Relaxed surfaces of MgIn2Te4 (R-3m)

Miller indices refer to the conventional cell with roughly a = 4.3 Å, c = 43.0 Å. A slab's termination, or an adsorbate's site, needn't be the most stable one. Unless it was free, the lattice is the bulk crystal's, which may come from another functional.

A (0001) slab (2 In, 1 Mg and 4 Te atoms), relaxed in r2SCAN+rVV10:
7
Lattice="4.3875 0 0 -2.1937 3.7997 0 0 0 25.3343" pbc="T T F"
Te 0 0 7.17
In 0 2.533 8.491
Te 0 2.533 11.199
Mg 0 0 12.667
Te 2.194 1.267 14.136
In 2.194 1.267 16.843
Te 0 0 18.165

A (12-38) slab (16 In, 8 Mg and 32 Te atoms), relaxed in r2SCAN+rVV10:
56
Lattice="11.6082 0 0 3.3166 14.7593 0 0 0 26.9015" pbc="T T F"
Te 4.703 6.498 7.069
Te 14.181 13.01 8.122
Te 12.128 6.129 8.365
In 6.637 7.796 8.414
Te 7.343 10.38 8.38
Mg 4.821 11.488 9.06
In 2.977 7.026 9.169
Te 9.938 12.878 9.492
In 11.307 0.408 9.656
Te 1.799 2.109 9.897
Te 8.107 5.85 9.877
Mg 12.498 11.526 10.04
Te 3.118 9.61 10.213
In 10.703 6.903 10.568
In 7.003 0.177 11.093
Mg 8.269 10.994 11.156
Te 9.331 1.715 11.272
Te 3.994 5.278 11.294
Te 10.737 9.542 11.321
Te 5.842 12.551 11.456
In 2.599 0.481 11.988
In 6.444 6.497 12.075
Te 11.372 4.989 12.625
Te 5.172 1.506 12.744
Te 13.366 12.292 12.655
Te 6.636 9.092 12.88
Mg 4.156 10.574 12.869
In 2.259 6.066 13.35
In 10.178 0.122 13.552
Mg 11.598 10.374 14.032
Te 9.118 11.856 14.022
Te 7.265 4.683 14.157
Te 2.388 8.655 14.246
Te 1.065 1.199 14.277
In 9.31 14.45 14.826
In 9.839 5.707 14.914
Te 9.912 8.396 15.446
Te 8.444 0.91 15.608
Te 3.107 4.474 15.629
Te 5.017 11.405 15.581
Mg 7.485 9.953 15.745
In 5.435 6.011 15.808
In 5.051 14.044 16.334
Te 12.636 11.337 16.688
Mg 3.256 9.422 16.862
Te 4.331 0.339 17.025
Te 10.638 4.079 17.004
In 12.738 5.781 17.246
Te 5.816 8.069 17.41
In 12.777 13.921 17.732
Mg 10.933 9.459 17.841
Te 0.309 0.06 18.536
Te 8.411 10.568 18.521
In 9.117 13.151 18.487
Te 13.181 7.937 18.779
Te 11.051 14.449 19.832

A (21-34) slab (16 In, 8 Mg and 32 Te atoms), relaxed in r2SCAN+rVV10:
56
Lattice="11.6082 0 0 -1.6583 14.3818 0 0 0 26.3648" pbc="T T F"
Te 1.718 0.804 7.29
Te 4.282 4.93 7.497
In 2.113 3.372 7.969
Te 4.847 12.889 8.514
Te 9.091 1.26 8.62
Mg 2.315 14.164 8.749
Te 2.312 8.733 8.766
Te 0.188 5.239 8.949
In 9.449 3.767 9.356
In 4.222 10.481 9.505
Mg 0.048 0.179 9.617
Te 9.746 8.966 10.045
In 5.058 4.343 10.084
Te 7.603 5.618 10.367
In 0.605 10.068 10.507
Te 0.639 12.852 10.532
Te 4.994 1.648 10.587
Mg 7.431 0.119 10.862
Te 8.251 13.215 11.527
Te 5.724 9.242 11.58
In 1 4.598 11.662
Te 0.94 1.86 11.753
In 8.309 10.488 11.823
Te 3.495 5.862 11.925
Mg 3.332 0.334 12.635
In 8.401 4.702 12.978
Te 1.583 9.234 13.122
Te 8.269 1.991 13.187
Te 10.854 6.104 13.243
Te 4.169 13.347 13.178
In 4.037 10.636 13.386
Mg 10.763 0.622 13.73
Te 8.942 9.476 14.44
In 4.128 4.85 14.542
Te -0.111 13.478 14.612
In -0.171 10.739 14.703
Te 4.186 2.123 14.838
Te 6.714 6.096 14.785
Mg 6.664 0.837 15.502
Te 0.19 2.486 15.833
Te 7.443 13.69 15.778
In 0.224 5.27 15.858
Te 4.834 9.72 15.998
Te 2.692 6.372 16.32
In 7.379 10.994 16.281
Mg 2.439 0.778 16.748
In 8.215 4.857 16.86
In 2.988 11.571 17.009
Te 0.641 10.098 17.416
Mg 10.122 1.174 17.615
Te 10.125 6.605 17.599
Te 3.346 14.078 17.745
Te 7.59 2.448 17.851
In -1.284 11.965 18.396
Te 8.155 10.408 18.868
Te 0.77 0.152 19.074

A (12-32) slab (16 In, 8 Mg and 32 Te atoms), relaxed in r2SCAN+rVV10:
56
Lattice="11.6082 0 0 -4.9749 14.2859 0 0 0 25.1288" pbc="T T F"
Te 5.038 1.023 6.846
Te 2.256 8.745 7.035
Te 4.837 12.8 7.629
Te 7.55 5.15 7.852
In 5.45 3.425 7.974
In 4.194 10.25 8.149
Mg 2.311 14.017 8.079
Te 0.803 1.184 8.242
Te -1.894 8.551 8.42
In 0.546 9.659 9.022
Mg -1.61 14.231 9.011
Te 3.495 5.048 9.296
In 1.155 3.523 9.411
Te 0.626 12.388 9.574
Te 5.66 8.607 9.943
Te 8.313 1.259 10.215
In 8.373 4.007 10.228
Mg 5.771 13.942 10.226
In -3.352 9.776 10.391
Te -3.368 12.51 10.621
Te -0.669 5.157 10.771
Te 4.238 1.178 11.434
Te 1.585 8.378 11.43
In 4.302 3.889 11.826
In 4.038 9.704 11.99
Mg 1.676 13.865 11.996
Te 6.79 5.099 12.341
Te 4.159 12.409 12.275
Te -2.644 8.321 12.788
Te -0.013 1.01 12.854
In 0.108 3.716 13.139
Mg -2.505 13.841 13.133
In -0.157 9.53 13.303
Te 2.56 5.041 13.699
Te -0.092 12.241 13.694
Te 4.815 8.262 14.358
Te 7.513 0.909 14.507
In 7.498 3.644 14.737
In 7.381 9.413 14.9
Te -4.168 12.161 14.913
Mg 5.008 13.764 14.903
Te -1.515 4.812 15.186
Te 3.52 1.032 15.555
In 2.991 9.897 15.718
Te 0.651 8.371 15.832
In 3.599 3.761 16.107
Mg 0.781 13.475 16.118
Te 6.04 4.868 16.709
Te 3.343 12.236 16.887
In -0.048 3.17 16.98
Mg -3.14 13.688 17.05
In -1.304 9.994 17.155
Te 8.204 8.27 17.277
Te 10.917 0.62 17.5
Te 1.89 4.674 18.094
Te -0.892 12.397 18.283

A (11-20) slab (10 In, 5 Mg and 20 Te atoms), relaxed in r2SCAN+rVV10:
35
Lattice="7.5993 0 0 2.5331 14.2538 0 0 0 23.115" pbc="T T F"
Te 5.167 1.319 6.865
Te 4.966 12.935 6.865
Te 7.816 5.434 7.062
Te 2.317 8.82 7.062
Mg 0 0 7.6
In 5.722 3.812 7.665
In 4.41 10.442 7.665
Mg 3.8 0 9.199
In 1.414 4.327 9.298
Te 4.029 5.418 9.301
Te 6.103 8.836 9.301
In 8.719 9.927 9.298
Te 1.376 1.584 9.45
Te 8.756 12.67 9.45
Mg 0 0 11.557
Te 5.09 1.435 11.557
In 5.232 4.156 11.557
Te 7.736 5.526 11.557
Te 2.396 8.728 11.557
In 4.9 10.097 11.557
Te 5.042 12.819 11.557
Te 1.376 1.584 13.665
Te 8.756 12.67 13.665
In 1.414 4.327 13.817
Te 4.029 5.418 13.814
Te 6.103 8.836 13.814
In 8.719 9.927 13.817
Mg 3.8 0 13.916
Mg 0 0 15.515
In 5.722 3.812 15.45
In 4.41 10.442 15.45
Te 7.816 5.434 16.053
Te 2.317 8.82 16.053
Te 5.167 1.319 16.25
Te 4.966 12.935 16.25

A (11-29) slab (12 In, 6 Mg and 24 Te atoms), relaxed in r2SCAN+rVV10 with the first 20 atoms held:
42
Lattice="7.5993 0 0 -1.2666 15.6997 0 0 0 28.9072" pbc="T T F"
In 5.066 1.791 11.707
Te 2.533 12.414 11.779
Te 3.8 7.837 12.082
Te 5.066 4.251 12.842
Te 5.066 15.373 13.145
In 3.8 10.296 13.217
Mg 2.533 5.584 13.458
In 1.267 0.872 13.698
Te 6.333 11.495 13.77
Te 0 6.917 14.073
Te 1.267 3.331 14.834
Te 1.267 14.454 15.137
In 0 9.377 15.209
Mg 6.333 4.665 15.449
In 3.8 15.652 15.69
Te 2.533 10.575 15.762
Te 3.8 5.998 16.065
Te 5.066 2.412 16.826
Te 5.066 13.534 17.128
In 3.8 8.457 17.201
Te 2.341 2.522 7.106
In 4.445 3.74 8.292
Te 4.907 6.347 8.635
Te 6.162 1.613 9.092
In 1.179 2.602 9.608
Mg 2.397 7.219 9.762
Te -0.012 8.779 9.79
Te 1.124 5.022 10.902
Te 2.5 0.591 11.164
Mg 6.303 6.56 11.331
In 0.427 10.711 11.614
In -0.427 15.237 17.294
Mg 2.563 3.689 17.577
Te 6.365 9.658 17.743
Te 0.142 5.227 18.005
Te 1.279 1.47 19.117
Mg 6.469 3.03 19.145
In 0.087 7.647 19.299
Te 2.704 8.636 19.815
Te 3.958 3.902 20.272
In 4.421 6.509 20.615
Te 6.525 7.726 21.801

A (11-29) slab (18 In, 9 Mg and 36 Te atoms), relaxed in r2SCAN+rVV10 with the first 21 atoms held:
63
Lattice="7.5993 0 0 -1.2666 15.6997 0 0 0 34.8823" pbc="T T F"
Te 1.267 3.331 14.834
Te 1.267 14.454 15.137
In 0 9.377 15.209
Mg 6.333 4.665 15.449
In 3.8 15.652 15.69
Te 2.533 10.575 15.762
Te 3.8 5.998 16.065
Te 5.066 2.412 16.826
Te 5.066 13.534 17.128
In 3.8 8.457 17.201
Mg 2.533 3.745 17.441
In 0 14.732 17.682
Te 6.333 9.655 17.754
Te 0 5.078 18.057
Te 1.267 1.492 18.817
Te 1.267 12.615 19.12
In 0 7.538 19.192
Mg 6.333 2.825 19.433
Te 2.533 8.736 19.746
In 3.8 13.813 19.673
Te 3.8 4.158 20.048
Te 2.294 2.559 7.154
In 4.396 3.765 8.362
Te 4.926 6.377 8.606
Te 6.096 1.625 9.159
In 1.111 2.626 9.646
Te 0.079 8.781 9.698
Mg 2.506 7.253 9.867
Te 1.13 5.059 10.913
Te 2.413 0.564 11.166
Mg 6.306 6.612 11.247
In 0.564 10.695 11.5
Te 2.671 12.404 11.634
In 4.928 1.774 11.769
Te 3.885 7.899 12.208
Te 5.04 4.3 12.771
Te 5.022 15.373 13.137
In 3.838 10.451 13.21
Mg 2.521 5.588 13.479
Te 6.455 11.477 13.649
In 1.226 0.859 13.718
Te -0.022 6.954 13.977
Te 5.088 0.536 20.906
In 3.841 6.631 21.164
Te 4.944 11.713 21.234
Mg 2.545 1.902 21.404
Te 6.377 7.817 21.745
In -0.038 12.738 21.672
Te 0.026 3.19 22.111
Te -0.085 15.291 22.674
In 0.138 5.715 23.114
Te 1.129 10.785 23.248
In 3.236 12.494 23.382
Mg 6.36 0.878 23.636
Te 2.653 6.925 23.716
Te 3.936 2.431 23.969
Mg 2.56 0.237 25.015
In 3.956 4.864 25.236
Te 3.72 14.409 25.184
Te 6.57 5.865 25.724
Te 0.14 1.113 26.276
In 0.671 3.725 26.52
Te 2.772 4.93 27.728

A (11-26) slab (12 In, 6 Mg and 24 Te atoms), relaxed in r2SCAN+rVV10 with the first 16 atoms held:
42
Lattice="7.5993 0 0 2.5331 14.9137 0 0 0 28.0577" pbc="T T F"
In 5.066 5.758 11.752
In 3.8 14.389 12.113
Te 3.8 0.736 12.501
Te 5.066 8.347 12.549
Mg 2.533 9.751 12.981
Te 7.599 11.154 13.413
Te 6.333 3.851 13.46
In 1.267 5.113 13.848
In 7.599 13.743 14.21
Te 7.599 0.091 14.598
Te 8.866 7.702 14.645
Mg 6.333 9.105 15.077
Te 3.8 10.509 15.509
Te 2.533 3.206 15.557
In 5.066 4.467 15.945
In 3.8 13.098 16.306
Te 2.365 5.857 7.098
In 4.461 7.237 8.118
Te 4.956 9.863 8.107
Te 7.654 12.415 8.966
Te 6.167 5.217 9.186
Mg 2.494 10.898 9.188
In 1.185 6.26 9.558
Te 7.719 1.279 10.326
Te 8.763 8.835 10.517
In 8.061 14.601 10.479
Mg 6.355 10.398 10.738
Te 2.512 4.488 11.379
Te 3.915 11.776 11.419
Te 4.951 7.08 16.638
Te 6.354 14.368 16.679
Mg 2.511 8.458 17.32
Te 7.702 10.021 17.541
In 0.805 4.255 17.579
Te 6.213 2.664 17.732
In 7.681 12.596 18.499
Mg 6.372 7.958 18.869
Te 2.699 13.639 18.872
Te 1.212 6.441 19.092
In 4.405 11.619 19.94
Te 3.91 8.993 19.951
Te 6.501 12.999 20.959

A (21-31) slab (16 In, 8 Mg and 32 Te atoms), relaxed in r2SCAN+rVV10:
56
Lattice="11.6082 0 0 2.4875 14.2618 0 0 0 25.6247" pbc="T T F"
Te 9.178 1.029 6.976
Te 11.737 5.18 7.539
Te 2.254 8.753 7.835
In 9.603 3.531 7.861
Te 4.834 12.883 7.973
Te 4.943 1.341 8.333
Mg 13.92 14.134 8.33
In 4.183 10.404 8.757
Te 7.647 5.278 9.013
Mg 7.513 0.187 9.237
Te 9.697 8.755 9.223
In 5.312 3.765 9.304
In 12.148 9.871 9.715
In 0.913 4.333 10.05
Te 12.243 12.648 9.98
Te 0.845 1.596 10.311
Mg 3.276 0.018 10.458
Te 3.478 5.537 10.472
Te 5.688 8.987 10.704
Te 8.244 12.939 11.016
In 8.279 10.198 11.071
Te 8.389 1.671 11.523
In 8.479 4.412 11.65
Te 10.965 5.65 12.04
Mg 10.796 0.095 12.246
Te 1.588 8.853 12.252
In 4.042 10.234 12.644
Te 4.169 12.952 12.665
Te 4.122 1.647 12.959
In 4.249 4.365 12.98
Mg 6.616 0.243 13.379
Te 6.703 5.747 13.373
Te 8.935 8.949 13.585
In 11.421 10.188 13.975
Te 11.511 12.928 14.102
Te 11.656 1.66 14.609
In 11.621 4.401 14.553
Te 2.604 5.612 14.921
Mg 2.528 0.32 15.167
Te 4.814 9.062 15.152
Te 7.446 13.004 15.313
Te 7.657 1.951 15.645
In 7.379 10.266 15.575
In 7.752 4.728 15.909
In 2.98 10.834 16.321
Mg 9.9 0.15 16.387
Te 10.203 5.845 16.401
Te 12.252 9.322 16.611
In 4.109 4.195 16.868
Mg 5.98 0.465 17.294
Te 3.348 13.258 17.292
Te 3.458 1.716 17.652
Te 6.038 5.846 17.789
In 10.297 11.068 17.764
Te 8.162 9.419 18.085
Te 10.722 13.57 18.649

A (12-35) slab (16 In, 8 Mg and 32 Te atoms), relaxed in r2SCAN+rVV10 with the first 22 atoms held:
56
Lattice="11.6082 0 0 -0.8292 14.4533 0 0 0 26.0749" pbc="T T F"
Mg 4.975 12.788 10.913
In 3.317 2.534 11.133
Te 7.462 11.261 11.142
Te 0.829 7.129 11.419
Te 5.804 3.756 11.823
In 3.317 8.352 12.11
Te 9.95 14.078 12.1
Mg 0.829 12.551 12.329
In 10.779 2.296 12.549
Te 3.317 11.023 12.558
Te 8.292 6.892 12.835
Te 1.658 3.519 13.24
In 10.779 8.114 13.526
Te 5.804 13.84 13.517
Mg 8.292 12.313 13.746
In 6.633 2.059 13.965
Te 10.779 10.785 13.975
Te 4.146 6.654 14.252
Te 9.121 3.281 14.656
In 6.633 7.876 14.942
Te 1.658 13.602 14.933
Mg 4.146 12.075 15.162
Te 1.513 7.877 7.066
Te -0.811 14.429 7.527
Te 4.077 11.852 8.111
In 3.453 9.258 8.32
Te 8.937 7.589 8.447
Mg 1.502 12.992 8.509
In 0.404 2.318 8.773
Te 2.536 3.983 8.892
Te 7.377 0.018 8.995
In -0.205 8.577 9.129
Mg 9.116 13.124 9.579
Te -0.211 11.269 9.836
Te 4.94 7.471 9.967
Te 10.036 3.824 10.225
In 7.671 2.327 10.252
In 7.548 8.567 10.597
Te 2.523 14.297 10.785
Te 6.597 10.566 15.29
In 2.402 1.843 15.478
Te -0.086 6.586 15.85
In 2.279 8.083 15.823
Te 5.01 2.939 16.108
Te 9.332 13.594 16.239
Mg 0.005 11.739 16.496
In 10.155 1.833 16.946
Te 2.573 10.393 17.08
Te 7.414 6.427 17.183
In 9.546 8.092 17.302
Te 1.013 2.822 17.628
Mg 7.619 11.871 17.566
In 6.497 1.152 17.755
Te 5.044 13.011 17.964
Te 9.932 10.434 18.548
Te 8.437 2.534 19.009

A (11-23) slab (10 In, 5 Mg and 20 Te atoms), relaxed in r2SCAN+rVV10 with the first 11 atoms held:
35
Lattice="7.5993 0 0 -1.2666 14.4216 0 0 0 24.6853" pbc="T T F"
In 5.066 2.794 10.81
Te 0 4.098 11.011
Te 2.533 7.32 11.506
In 5.066 8.624 11.707
Te 5.066 11.302 12.119
Mg 2.533 12.753 12.343
Te 0 14.204 12.566
In 1.267 2.46 12.978
Te 3.8 3.765 13.179
Te 6.333 6.986 13.675
In 1.267 8.291 13.875
Te 2.359 8.098 7.032
Te 4.968 12.153 7.494
In 4.479 9.552 7.878
Te 1.326 0.393 7.977
Mg 2.504 13.346 8.409
Te 3.92 4.337 8.799
In 1.749 2.766 9.168
Te 6.199 7.734 9.251
In 1.229 8.81 9.452
Te 1.17 11.502 10.017
Mg 6.357 13.069 10.006
Te 5.189 0.105 10.492
Te 1.144 10.98 14.193
Mg 6.308 12.438 14.68
Te 3.896 14.004 14.668
In 5.104 2.274 15.233
Te 0.134 3.351 15.434
In 4.584 8.319 15.518
Te 2.413 6.748 15.886
Mg 2.562 12.16 16.277
Te 5.006 10.692 16.709
In 1.853 1.532 16.807
Te 0.099 13.353 17.191
Te 3.974 2.987 17.653

A (22-49) slab (22 In, 11 Mg and 44 Te atoms), relaxed in r2SCAN+rVV10 with the first 33 atoms held:
77
Lattice="7.5993 0 0 1.2666 29.2573 0 0 0 27.5007" pbc="T T F"
Te 6.333 6.065 11.445
In 7.599 15.985 11.484
Mg 1.267 26.297 11.613
In 1.267 7.351 11.742
Te 2.533 17.271 11.781
Te 6.333 27.727 11.943
Te 1.267 9.99 12.351
Te 5.066 20.447 12.514
In 5.066 1.11 12.553
Mg 6.333 11.421 12.682
Te 7.599 2.395 12.849
In 7.599 21.733 12.811
Te 3.8 12.852 13.012
Te 7.599 24.372 13.42
Te 2.533 5.571 13.583
In 3.8 15.491 13.621
Mg 5.066 25.803 13.75
In 5.066 6.857 13.879
Te 6.333 16.777 13.918
Te 2.533 27.234 14.081
Te 5.066 9.497 14.489
In 1.267 0.616 14.69
Te 1.267 19.953 14.651
Mg 2.533 10.928 14.819
In 3.8 21.239 14.948
Te 3.8 1.902 14.987
Te 7.599 12.358 15.149
Te 3.8 23.879 15.558
Te 6.333 5.078 15.72
In 7.599 14.998 15.759
Mg 1.267 25.31 15.888
In 1.267 6.364 16.017
Te 2.533 16.284 16.056
Te 6.177 7.119 7.085
Te 1.157 11.185 7.811
In 0.673 8.565 8.008
Te 4.867 21.547 8.105
Te 3.857 13.789 8.486
Mg 6.297 12.294 8.822
Te 7.47 25.544 8.942
In 6.999 22.921 9.055
Te 2.377 6.63 9.221
In 4.993 7.698 9.507
Te 6.441 17.672 9.604
Te 2.499 28.156 9.589
In 4.271 16.071 9.845
Mg 4.939 26.636 9.809
Te 4.963 10.331 10.29
Te 1.118 21.009 10.298
Mg 2.553 11.902 10.395
Te 3.92 2.786 10.634
In 3.744 22.076 10.573
In 1.74 1.196 10.892
Te 7.718 13.327 10.984
Te 3.677 24.706 11.372
Te 6.455 26.9 16.128
Te 1.148 9.022 16.517
In 7.126 21.152 16.608
In 5.122 0.273 16.928
Te 4.946 19.563 16.867
Mg 6.312 10.446 17.105
Te 0.148 1.34 17.202
Te 3.903 12.018 17.211
In 4.595 6.278 17.655
Mg 5.193 24.971 17.692
Te 2.425 4.677 17.897
Te 7.633 23.45 17.912
In 3.873 14.651 17.994
Te 6.489 15.719 18.28
In 3.134 28.685 18.446
Te 2.663 26.062 18.559
Mg 2.569 10.055 18.679
Te 5.008 8.56 19.015
Te 3.998 0.802 19.396
In 8.193 13.784 19.493
Te 7.709 11.164 19.69
Te 2.689 15.23 20.416

A (22-43) slab (20 In, 10 Mg and 40 Te atoms), relaxed in r2SCAN+rVV10 with the first 28 atoms held:
70
Lattice="7.5993 0 0 1.2666 28.5918 0 0 0 25.0263" pbc="T T F"
Te 5.066 22.606 10.451
In 7.599 23.922 10.552
Te 7.599 26.623 10.76
Mg 5.066 28.087 10.873
Te 1.267 0.959 10.985
In 1.267 3.66 11.193
Te 3.8 4.976 11.294
Te 6.333 8.226 11.545
In 1.267 9.542 11.646
Te 1.267 12.243 11.854
Mg 6.333 13.707 11.966
Te 3.8 15.171 12.079
In 3.8 17.872 12.287
Te 6.333 19.188 12.388
Te 1.267 22.438 12.638
In 3.8 23.753 12.739
Te 3.8 26.454 12.947
Mg 1.267 27.919 13.06
Te 5.066 0.791 13.173
In 5.066 3.492 13.38
Te 7.599 4.808 13.482
Te 2.533 8.057 13.732
In 5.066 9.373 13.833
Te 5.066 12.074 14.041
Mg 2.533 13.538 14.154
Te 7.599 15.003 14.266
In 7.599 17.704 14.474
Te 2.533 19.019 14.575
Te 6.164 8.709 7.021
Te 1.174 12.776 7.216
Te 3.905 15.387 7.409
In 0.688 10.206 7.777
Te 6.493 19.471 7.867
Mg 6.338 14.026 8.076
Te 1.155 22.854 8.256
In 4.382 17.839 8.37
Te 3.786 26.902 8.351
Te 5.079 1.055 8.568
In 3.333 24.321 8.938
Mg 1.268 28.241 8.905
Te 7.722 5.071 9.079
Te 2.411 8.486 9.261
In 5.039 9.578 9.393
In 5.554 3.517 9.53
Mg 2.537 13.906 9.625
Te 4.956 12.303 9.785
Te 7.716 15.466 10.033
In 7.652 18.222 10.044
Te 2.676 19.314 10.104
Te 4.923 22.311 14.922
In 7.547 23.403 14.982
Te 7.483 26.16 14.993
Te 1.376 0.731 15.241
Mg 5.062 27.719 15.402
In 0.779 9.516 15.496
In 1.293 3.455 15.633
Te 3.922 4.547 15.765
Te 6.21 7.963 15.948
Mg 6.331 13.384 16.121
In 4.266 17.304 16.088
Te 1.254 11.978 16.458
Te 3.813 14.724 16.675
In 3.217 23.787 16.656
Te 6.444 18.771 16.771
Mg 1.262 27.599 16.95
In 5.645 2.827 17.25
Te 1.107 22.154 17.16
Te 3.695 26.238 17.617
Te 5.159 0.258 17.811
Te 7.768 4.324 18.005

A (2 1 -3 13) slab (18 In, 9 Mg and 36 Te atoms), relaxed in r2SCAN+rVV10 with the first 29 atoms held:
63
Lattice="11.6082 0 0 -2.4875 15.5531 0 0 0 29.2685" pbc="T T F"
Mg 3.317 1.149 12.002
Te 8.292 2.878 12.292
Te 6.633 7.337 12.435
In 4.146 5.935 12.524
In 7.462 12.491 12.796
Te 4.975 11.09 12.885
Te 3.317 15.548 13.028
Mg 10.779 1.724 13.318
Te 4.146 3.453 13.608
In 0 6.51 13.84
Te 2.487 7.911 13.751
In 3.317 13.065 14.112
Te 0.829 11.664 14.202
Te 1.658 0.57 14.344
Mg 6.633 2.299 14.634
Te 0 4.027 14.924
Te 9.95 8.486 15.067
In 7.462 7.085 15.156
In -0.829 13.64 15.428
Te 8.292 12.239 15.518
Te 9.121 1.144 15.661
Mg 2.487 2.873 15.95
Te 7.462 4.602 16.24
Te 5.804 9.06 16.383
In 3.317 7.659 16.472
In 6.633 14.215 16.744
Te 4.146 12.814 16.834
Te 4.975 1.719 16.977
Mg 9.95 3.448 17.267
Te 0.117 4.754 7.144
In 9.601 3.325 8.03
Te 9.194 0.695 8.218
Te 7.645 5.343 8.512
In 5.308 4.04 9.306
Te 4.908 1.436 9.429
Te 3.481 6.122 9.738
Mg 11.56 0.111 9.809
In 0.891 4.885 9.793
Te -0.012 14.408 10.181
Mg 7.439 0.722 10.653
Te 0.884 2.452 11.041
Te -0.759 6.812 11.114
In 8.379 5.442 11.323
Te 9.036 10.603 11.468
In -0.537 12.337 11.814
Te 7.302 15.014 11.828
Te 3.477 5.136 17.441
In -0.292 7.814 17.455
Te 1.743 9.547 17.8
In 2.4 14.708 17.945
Te 0.775 2.145 18.227
Te -0.07 13.339 18.155
Mg 5.828 3.875 18.616
Te -0.817 5.742 19.087
Mg 1.706 4.486 19.46
Te 7.298 14.028 19.53
In -1.72 15.266 19.475
Te 8.358 3.162 19.839
In 7.959 0.557 19.962
Te 3.134 14.808 20.757
Te 4.072 3.902 21.05
In 3.666 1.272 21.238
Te -0.946 15.397 22.124

A (2 1 -3 13) slab (26 In, 13 Mg and 52 Te atoms), relaxed in r2SCAN+rVV10 with the first 29 atoms held:
91
Lattice="11.6082 0 0 -2.4875 15.5531 0 0 0 34.5331" pbc="T T F"
Mg 6.633 2.299 14.634
Te 0 4.027 14.924
Te 9.95 8.486 15.067
In 7.462 7.085 15.156
In -0.829 13.64 15.428
Te 8.292 12.239 15.518
Te 9.121 1.144 15.661
Mg 2.487 2.873 15.95
Te 7.462 4.602 16.24
Te 5.804 9.06 16.383
In 3.317 7.659 16.472
In 6.633 14.215 16.744
Te 4.146 12.814 16.834
Te 4.975 1.719 16.977
Mg 9.95 3.448 17.267
Te 3.317 5.177 17.556
Te 1.658 9.635 17.699
In -0.829 8.234 17.789
Te 0 13.388 18.15
In 2.487 14.789 18.061
Te 0.829 2.294 18.293
Mg 5.804 4.023 18.583
Te -0.829 5.751 18.873
Te 9.121 10.21 19.015
In 6.633 8.809 19.105
In -1.658 15.364 19.377
Te 7.462 13.963 19.466
Te 8.292 2.868 19.609
Mg 1.658 4.597 19.899
Te 0.109 4.746 7.216
In 9.61 3.301 8.118
Te 9.19 0.665 8.244
Te 7.633 5.324 8.567
Te 4.989 1.38 9.361
In 5.322 3.994 9.438
Te 3.499 6.082 9.84
Mg 11.486 0.032 9.864
In 0.925 4.818 9.856
Te -0.079 14.293 10.029
Mg 7.517 0.701 10.7
Te 0.896 2.362 11.059
Te -0.67 6.826 11.144
In 8.454 5.501 11.332
Te 8.984 10.487 11.435
In -0.66 12.315 11.748
Mg 3.346 0.926 11.806
Te 7.29 14.84 11.907
Te 8.354 2.945 12.278
Te 6.666 7.404 12.435
In 4.206 5.959 12.648
Te 4.814 11.02 12.731
In 7.289 12.207 12.826
Te 3.319 15.519 12.966
Mg 10.803 1.655 13.365
Te 4.169 3.391 13.508
Te 2.509 7.937 13.751
In 0.038 6.533 13.896
In 3.409 12.987 14.04
Te 0.806 11.727 14.094
Te 1.72 0.543 14.263
Te 6.571 6.353 20.27
Te 4.998 10.722 20.439
In 2.395 9.462 20.493
In 8.253 0.362 20.637
Te 3.295 14.512 20.782
Te 4.122 3.505 21.025
Mg 9.097 5.241 21.168
Te 2.485 6.93 21.567
In -1.485 10.241 21.708
Te 0.99 11.428 21.803
In 4.085 0.937 21.885
Te -0.862 15.045 22.099
Te -0.063 3.951 22.256
Te 10.122 7.609 22.626
Mg 4.946 5.97 22.727
In 6.464 10.134 22.785
Te 8.429 11.962 23.099
In -0.163 1.394 23.201
Te 8.961 0.07 23.389
Te 7.395 4.533 23.474
Mg 0.774 6.194 23.833
Te 5.883 8.156 24.504
Te 4.792 0.814 24.693
In 7.366 2.077 24.677
Mg 8.414 6.863 24.669
In 2.97 2.901 25.095
Te 3.303 5.515 25.172
Te 0.659 1.572 25.966
Te -0.898 6.231 26.289
In 10.29 3.595 26.416
Te 8.182 2.15 27.318

A (02-21) slab (12 In, 6 Mg and 24 Te atoms), relaxed in r2SCAN+rVV10:
42
Lattice="4.3875 0 0 -2.1937 28.5356 0 0 0 26.2301" pbc="T T F"
Te 0 15.829 7.55
Te 2.194 9.091 8.058
Te 0 1.481 8.301
In 0 18.08 8.938
Te 0 23.236 8.878
Mg 2.194 14.527 9.076
In 0 10.127 9.348
In 0 3.728 9.691
Te 2.194 19.704 9.655
Mg 2.194 0.19 9.841
Te 0 12.832 9.989
In 2.194 24.308 10.163
Te 2.194 5.348 10.413
Te 2.194 27.029 10.742
Te 2.194 15.679 11.703
Te 0 8.526 11.848
In 2.194 18.352 12.259
Te 2.194 1.37 12.462
Te 2.194 22.748 12.65
Mg 0 13.998 12.732
In 2.194 4.047 13.044
In 2.194 9.631 13.186
Mg 2.194 28.215 13.498
Te 0 19.466 13.58
Te 2.194 12.307 13.768
In 0 23.861 13.971
Te 0 5.151 14.382
Te 0 26.534 14.527
Te 0 15.184 15.488
Te 2.194 8.33 15.817
In 0 17.905 16.067
Te 0 0.845 16.241
Mg 2.194 13.487 16.389
In 0 9.95 16.539
Te 0 22.509 16.575
In 0 3.551 16.882
Mg 0 27.686 17.154
In 2.194 24.133 17.292
Te 2.194 18.977 17.352
Te 0 12.196 17.929
Te 2.194 4.587 18.172
Te 2.194 26.385 18.68
